Relaxed structures: R-3c GaF3(10-14) on P213 RuSi(100)

2 cells of GaF3(10-14) on 3 of RuSi(100), with [1-210] along [010]; the film is strained by −0.7% and −2.6% in the plane and +1.5% along its normal. The learned potential PET-MAD placed the film on the substrate, for up to three pairs of terminations. DFT then relaxed up to 6 Å on each side of the interface, with the rest of the substrate held and the rest of the film rigid, and the same atoms of each slab alone.

The interface (84 F, 28 Ga, 60 Ru and 60 Si atoms), relaxed in r2SCAN+rVV10:
232
Lattice="4.7012 0 0 0 14.1035 0 0 0 56" pbc="T T F"
Ru 0.489 2.013 7.27
Si 2.884 2.802 7.302
Ru 0.489 6.714 7.27
Si 2.884 7.503 7.302
Ru 0.489 11.415 7.27
Si 2.884 12.204 7.302
Si 0.423 4.338 7.998
Si 0.423 9.039 7.998
Si 0.423 13.74 7.998
Ru 2.851 0.481 8.152
Ru 2.851 5.182 8.152
Ru 2.851 9.883 8.152
Si 4.277 1.938 9.492
Ru 1.84 2.915 9.485
Si 4.277 6.639 9.492
Ru 1.84 7.616 9.485
Si 4.277 11.34 9.492
Ru 1.84 12.317 9.485
Si 1.954 0.434 10.366
Si 1.954 5.135 10.366
Si 1.954 9.836 10.366
Ru 4.151 4.15 10.504
Ru 4.151 8.851 10.504
Ru 4.151 13.552 10.504
Ru 0.548 1.786 11.724
Ru 0.548 6.488 11.724
Ru 0.548 11.189 11.724
Si 2.766 2.766 11.877
Si 2.766 7.467 11.877
Si 2.766 12.168 11.877
Si 0.413 4.288 12.696
Si 0.413 8.99 12.696
Si 0.413 13.691 12.696
Ru 2.915 0.565 12.848
Ru 2.915 5.266 12.848
Ru 2.915 9.967 12.848
Ru 1.786 2.915 14.069
Ru 1.786 7.617 14.069
Ru 1.786 12.318 14.069
Si 4.288 1.938 14.221
Si 4.288 6.639 14.221
Si 4.288 11.34 14.221
Si 1.938 0.413 15.047
Si 1.938 5.114 15.047
Si 1.938 9.815 15.047
Ru 4.136 4.136 15.199
Ru 4.136 8.838 15.199
Ru 4.136 13.539 15.199
Ru 0.565 1.786 16.42
Ru 0.565 6.487 16.42
Ru 0.565 11.188 16.42
Si 2.763 2.763 16.572
Si 2.763 7.465 16.572
Si 2.763 12.166 16.572
Si 0.413 4.288 17.398
Si 0.413 8.99 17.398
Si 0.413 13.691 17.398
Ru 2.915 0.565 17.549
Ru 2.915 5.266 17.549
Ru 2.915 9.967 17.549
Ru 1.786 2.915 18.771
Ru 1.786 7.617 18.771
Ru 1.786 12.318 18.771
Si 4.288 1.938 18.922
Si 4.288 6.639 18.922
Si 4.288 11.34 18.922
Si 1.938 0.413 19.748
Si 1.938 5.114 19.748
Si 1.938 9.815 19.748
Ru 4.136 4.136 19.9
Ru 4.136 8.838 19.9
Ru 4.136 13.539 19.9
Ru 0.565 1.786 21.121
Ru 0.565 6.487 21.121
Ru 0.565 11.188 21.121
Si 2.763 2.763 21.273
Si 2.763 7.465 21.273
Si 2.763 12.166 21.273
Si 0.413 4.288 22.099
Si 0.413 8.99 22.099
Si 0.413 13.691 22.099
Ru 2.915 0.565 22.251
Ru 2.915 5.266 22.251
Ru 2.915 9.967 22.251
Ru 1.786 2.915 23.472
Ru 1.786 7.617 23.472
Ru 1.786 12.318 23.472
Si 4.288 1.938 23.624
Si 4.288 6.639 23.624
Si 4.288 11.34 23.624
Si 1.94 0.416 24.472
Si 1.93 5.101 24.46
Si 1.953 9.806 24.46
Ru 4.129 4.114 24.598
Ru 4.151 8.835 24.585
Ru 4.139 13.554 24.617
Ru 0.565 1.79 25.834
Ru 0.53 6.476 25.792
Ru 0.573 11.194 25.783
Si 2.759 7.462 25.914
Si 2.774 12.161 25.922
Si 2.757 2.769 26.016
Si 0.396 4.256 26.795
Si 0.462 9.027 26.802
Si 0.431 13.726 26.849
Ru 2.868 5.266 26.904
Ru 2.93 9.975 26.908
Ru 2.906 0.59 27.017
Ru 1.871 7.588 28.071
Ru 1.866 12.28 28.072
Ru 1.787 2.915 28.195
Si 4.336 6.676 28.244
Si 4.374 11.314 28.267
Si 4.277 1.933 28.445
Si 1.603 5.243 29.037
Ru 4.192 4.27 29.105
Ru 4.375 9.055 29.156
Si 2.027 9.774 29.18
Ru 4.275 13.602 29.23
Si 1.935 0.248 29.29
F 1.846 1.671 30.209
F 2.547 5.435 30.405
F 2.08 10.914 30.471
F 0.509 7.853 30.813
F 4.535 12.278 31.14
Ga 4.069 10.439 31.352
Ga 4.079 0.268 31.523
Ga 4.36 3.68 31.516
F 0.165 5.585 31.935
F 3.113 8.759 31.863
F 3.573 1.985 31.966
Ga 4.092 7.217 32.094
F 2.684 13.615 32.54
F 1.118 3.115 32.552
F 0.787 10.014 32.59
F 2.515 6.515 32.724
F 3.186 10.98 33.013
F 0.389 0.321 33.119
F 3.373 4.04 33.241
F 0.252 7.614 33.65
Ga 1.914 3.386 34.233
Ga 1.815 10.406 34.163
F 1.155 12.165 34.194
Ga 1.843 13.922 34.218
F 2.486 1.586 34.279
F 2.501 8.646 34.319
F 1.161 5.136 34.383
Ga 1.811 6.89 34.424
F 0.371 2.798 35.206
F 3.385 6.283 35.23
F 0.356 9.841 35.216
F 3.342 13.353 35.201
F 2.727 10.743 35.82
F 0.974 0.149 35.87
F 2.715 3.693 35.91
F 1.061 7.247 36.075
F 3.525 1.334 36.873
Ga 4.196 3.096 36.872
F 0.165 4.859 36.869
Ga 4.196 6.622 36.873
F 3.525 8.385 36.873
Ga 4.196 10.148 36.872
F 0.165 11.911 36.869
Ga 4.196 13.674 36.873
F 1.012 2.518 37.829
F 2.68 6.042 37.827
F 1.012 9.57 37.829
F 2.68 13.094 37.827
F 3.361 3.412 38.543
F 0.327 6.934 38.545
F 3.361 10.464 38.543
F 0.327 13.985 38.545
F 2.515 1.07 39.496
Ga 1.845 2.833 39.5
F 1.175 4.596 39.5
Ga 1.846 6.358 39.499
F 2.515 8.121 39.496
Ga 1.845 9.884 39.5
F 1.175 11.647 39.5
Ga 1.846 13.41 39.499
F 0.329 2.253 40.454
F 3.362 5.78 40.456
F 0.329 9.304 40.454
F 3.362 12.832 40.456
F 2.678 3.144 41.172
F 1.01 6.674 41.17
F 2.678 10.196 41.172
F 1.01 13.726 41.17
F 3.525 0.806 42.127
Ga 4.196 2.568 42.126
F 0.165 4.332 42.123
Ga 4.196 6.095 42.127
F 3.525 7.858 42.127
Ga 4.196 9.62 42.126
F 0.165 11.383 42.123
Ga 4.196 13.146 42.127
F 1.012 1.99 43.083
F 2.68 5.515 43.081
F 1.012 9.042 43.083
F 2.68 12.566 43.081
F 3.374 2.897 43.803
F 0.316 6.421 43.803
F 3.374 9.949 43.803
F 0.316 13.473 43.803
F 2.516 0.531 44.731
Ga 1.875 2.308 44.749
F 1.173 4.057 44.731
Ga 1.817 5.833 44.746
F 2.516 7.582 44.731
Ga 1.875 9.359 44.749
F 1.173 11.109 44.731
Ga 1.817 12.885 44.746
F 0.38 1.669 45.663
F 3.313 5.192 45.655
F 0.38 8.721 45.663
F 3.313 12.244 45.655
F 2.703 2.597 46.46
F 0.991 6.124 46.458
F 2.703 9.649 46.46
F 0.991 13.175 46.458
F 0.189 3.803 47.249
F 0.189 10.854 47.249
F 3.509 0.274 47.252
Ga 4.27 2.017 47.32
Ga 4.123 5.54 47.313
F 3.509 7.326 47.252
Ga 4.27 9.069 47.32
Ga 4.123 12.592 47.313
F 0.472 1.632 48.745
F 3.194 5.143 48.719
F 0.472 8.684 48.745
F 3.194 12.195 48.719

The strained slab of R-3c GaF3(10-14) alone (84 F and 28 Ga atoms), relaxed in r2SCAN+rVV10:
112
Lattice="4.7012 0 0 0 14.1035 0 0 0 32" pbc="T T F"
F 0.596 0.51 6.799
F 3.273 4.051 6.817
F 0.595 7.564 6.8
F 3.274 11.104 6.818
Ga 4.371 0.118 8.208
Ga 4.215 3.645 8.211
Ga 4.371 7.17 8.208
Ga 4.217 10.698 8.211
F 3.609 1.857 8.257
F 0.28 5.381 8.263
F 3.609 8.91 8.258
F 0.283 12.434 8.261
F 1.095 3.061 9.048
F 2.792 6.586 9.047
F 1.095 10.113 9.049
F 2.792 13.639 9.046
F 0.47 0.46 9.864
F 3.42 3.984 9.868
F 0.469 7.513 9.865
F 3.42 11.036 9.869
F 2.616 1.595 10.778
Ga 1.913 3.343 10.761
F 1.273 5.12 10.779
Ga 1.973 6.87 10.76
F 2.615 8.646 10.779
Ga 1.913 10.395 10.762
F 1.275 12.173 10.779
Ga 1.974 13.922 10.76
F 0.414 2.746 11.704
F 3.473 6.274 11.703
F 0.413 9.797 11.704
F 3.473 13.327 11.703
F 1.114 0.134 12.431
F 2.77 3.656 12.432
F 1.113 7.187 12.431
F 2.77 10.708 12.433
F 3.623 1.309 13.375
Ga 4.294 3.072 13.374
F 0.262 4.835 13.371
Ga 4.293 6.598 13.375
F 3.623 8.361 13.375
Ga 4.294 10.123 13.374
F 0.262 11.887 13.371
Ga 4.293 13.65 13.375
F 1.109 2.494 14.331
F 2.777 6.018 14.329
F 1.109 9.545 14.331
F 2.777 13.07 14.329
F 3.458 3.388 15.045
F 0.425 6.909 15.047
F 3.458 10.439 15.045
F 0.425 13.961 15.047
F 2.613 1.045 15.998
Ga 1.943 2.808 16.002
F 1.272 4.571 16.002
Ga 1.943 6.334 16.001
F 2.613 8.097 15.998
Ga 1.943 9.86 16.002
F 1.272 11.623 16.002
Ga 1.943 13.385 16.001
F 0.426 2.228 16.956
F 3.459 5.756 16.958
F 0.426 9.28 16.956
F 3.459 12.807 16.958
F 2.775 3.12 17.674
F 1.108 6.65 17.672
F 2.775 10.171 17.674
F 1.108 13.701 17.672
F 3.623 0.782 18.629
Ga 4.294 2.544 18.628
F 0.262 4.307 18.625
Ga 4.293 6.07 18.629
F 3.623 7.833 18.629
Ga 4.294 9.596 18.628
F 0.262 11.359 18.625
Ga 4.293 13.122 18.629
F 1.109 1.966 19.585
F 2.777 5.49 19.583
F 1.109 9.018 19.585
F 2.777 12.542 19.583
F 3.471 2.873 20.305
F 0.414 6.397 20.305
F 3.471 9.924 20.305
F 0.414 13.449 20.305
F 2.614 0.506 21.233
F 1.271 4.033 21.233
Ga 1.914 5.809 21.248
F 2.614 7.558 21.233
F 1.271 11.084 21.233
Ga 1.914 12.86 21.248
Ga 1.972 2.283 21.251
Ga 1.972 9.335 21.251
F 0.477 1.645 22.165
F 3.411 5.168 22.157
F 0.477 8.696 22.165
F 3.411 12.22 22.157
F 2.8 2.573 22.962
F 1.088 6.099 22.96
F 2.8 9.625 22.962
F 1.088 13.151 22.96
F 3.606 0.25 23.753
Ga 4.367 1.993 23.822
F 0.286 3.778 23.751
Ga 4.221 5.515 23.814
F 3.606 7.302 23.753
Ga 4.367 9.045 23.822
F 0.286 10.83 23.751
Ga 4.221 12.567 23.814
F 0.569 1.607 25.247
F 3.292 5.119 25.221
F 0.569 8.659 25.247
F 3.292 12.171 25.221
